Relaxed surfaces of CuGa3P2Se2 (Fmm2)

Miller indices refer to the conventional cell with roughly a = 7.8 Å, b = 7.8 Å, c = 11.1 Å. A slab's termination, or an adsorbate's site, needn't be the most stable one. Unless it was free, the lattice is the bulk crystal's, which may come from another functional.

A (100) slab (3 Cu, 9 Ga, 6 P and 6 Se atoms), relaxed in r2SCAN with the first 8 atoms held:
24
Lattice="6.7481 0 0 -2.2863 6.349 0 0 0 24.0163" pbc="T T F"
P 3.207 2.489 11
Ga 3.151 0.157 11.052
Ga 5.382 3.331 11.052
P -1.311 5.663 11.103
Se -0.121 2.436 13.017
Ga 2.253 3.159 13.017
Se 2.129 5.637 13.017
Cu -2.264 6.333 13.017
P 3.123 2.547 6.752
P -1.397 5.724 7.03
Ga 2.912 0.434 7.531
Ga 5.04 3.462 7.531
Cu 2.45 3.02 8.909
Ga 6.733 0.01 9.087
Se -0.064 2.493 9.104
Se 2.095 5.565 9.104
P -1.251 5.621 14.894
Ga 3.191 0.143 15.042
P 3.238 2.467 15.004
Ga 5.408 3.298 15.042
Ga 6.405 0.241 16.402
Cu 1.865 3.432 16.395
Se -0.208 2.514 17.061
Se 2.026 5.692 17.061

A (010) slab (3 Cu, 9 Ga, 6 P and 6 Se atoms), relaxed in r2SCAN:
24
Lattice="6.7769 0 0 -2.2192 6.4032 0 0 0 25.8131" pbc="T T F"
Se 5.984 0.768 6.609
Ga -1.613 6.174 8.225
Ga 4.648 1.717 8.285
P 2.368 1.186 8.928
P 4.403 4.045 8.93
Cu 2.295 3.392 9.375
Se 5.551 1.078 10.808
Ga 3.143 0.477 11.008
Ga 5.331 3.55 11.008
Se 0.917 4.377 10.981
Cu -0.027 0.226 12.907
P 1.994 1.159 12.907
Ga 2.192 3.47 12.907
P 4.311 4.413 12.907
Ga 3.143 0.477 14.805
Ga 5.331 3.55 14.805
Se 0.917 4.377 14.832
Se 5.551 1.078 15.005
Cu 2.295 3.392 16.438
P 2.368 1.186 16.885
P 4.403 4.045 16.883
Ga 4.648 1.717 17.528
Ga -1.613 6.174 17.588
Se 5.984 0.768 19.204

A (112) slab (6 Cu, 18 Ga, 12 P and 12 Se atoms), relaxed in r2SCAN with the first 16 atoms held:
48
Lattice="5.5225 0 0 -0.1409 15.6173 0 0 0 24.1129" pbc="T T F"
Ga 2.761 5.663 10.974
P 1.291 11.605 11.009
Ga 2.691 13.471 10.974
P 1.435 3.745 11.06
Se 1.351 7.715 11.091
Se 1.304 15.541 11.075
Cu 2.796 1.971 11.186
Ga 2.726 9.779 11.186
Ga 0.035 3.71 12.926
Ga -0.035 11.519 12.926
P 4.158 1.844 12.961
Se 4.171 5.78 13.027
P 4.161 9.601 13.012
Se 4.077 13.572 13.044
Ga 0.07 0.018 13.138
Cu 0 7.827 13.139
P 1.146 7.689 6.918
Se 1.278 11.649 6.906
P 1.133 15.472 7.039
Se 1.325 3.805 7.075
Cu 2.372 5.957 7.618
Ga 2.222 9.543 7.605
Ga 2.349 1.777 7.698
Ga 2.364 13.618 7.68
Ga 0.004 7.577 8.917
P 4.067 5.767 9.036
Ga 5.379 15.398 9.024
Se 4.131 9.715 9.123
Cu 0.074 11.717 9.098
P 4.129 13.444 9.123
Se 4.222 1.879 9.18
Ga 0.081 4.032 9.179
Ga 2.855 1.788 14.941
P 1.43 7.68 14.854
Ga 2.754 9.576 14.89
Se 1.407 3.813 15.006
Se 1.399 11.698 14.961
P 1.388 15.45 14.959
Ga 2.849 5.834 15.207
Cu 2.855 13.73 15.286
Ga 5.28 7.502 16.386
Ga 5.121 15.426 16.449
Cu 5.078 3.938 16.514
Ga 5.054 11.851 16.513
Se 4.083 1.829 17.035
Se 4.085 9.682 16.968
P 4.051 5.777 17.167
P 3.975 13.643 17.289

A (113) slab (4 Cu, 12 Ga, 8 P and 8 Se atoms), relaxed in r2SCAN with the first 13 atoms held:
32
Lattice="5.5225 0 0 2.6556 9.9544 0 0 0 25.8799" pbc="T T F"
Ga 2.691 9.037 10.649
Se 4.148 1.072 11.166
Ga 5.522 3.077 11.664
P 4.087 4.903 11.848
Ga 5.487 6.74 12.18
Se 4.101 8.749 12.684
Cu 2.796 0.78 13.195
P 1.435 2.545 13.419
Ga 2.761 4.442 13.712
Se 6.874 6.432 14.229
Ga 2.726 8.437 14.726
P 4.158 0.308 14.91
Ga 5.558 2.145 15.243
P 3.878 1.917 7.022
Cu 5.388 0.453 7.584
Se 4.066 5.714 7.79
Ga 5.028 3.548 8.093
P 4.056 9.441 8.774
Ga 5.228 7.454 8.886
Ga 2.858 1.324 9.025
Se 1.405 3.391 9.602
Cu 2.868 5.375 9.995
P 6.943 7.089 10.343
Se 4.203 4.225 15.718
Cu 5.608 6.173 16.479
P 4.168 7.938 16.481
Ga 5.517 9.859 16.87
Se 1.328 1.891 17.327
Ga 2.336 4.075 17.306
Ga 2.34 7.65 17.931
P 6.777 5.694 18.385
Se 6.773 9.528 18.852
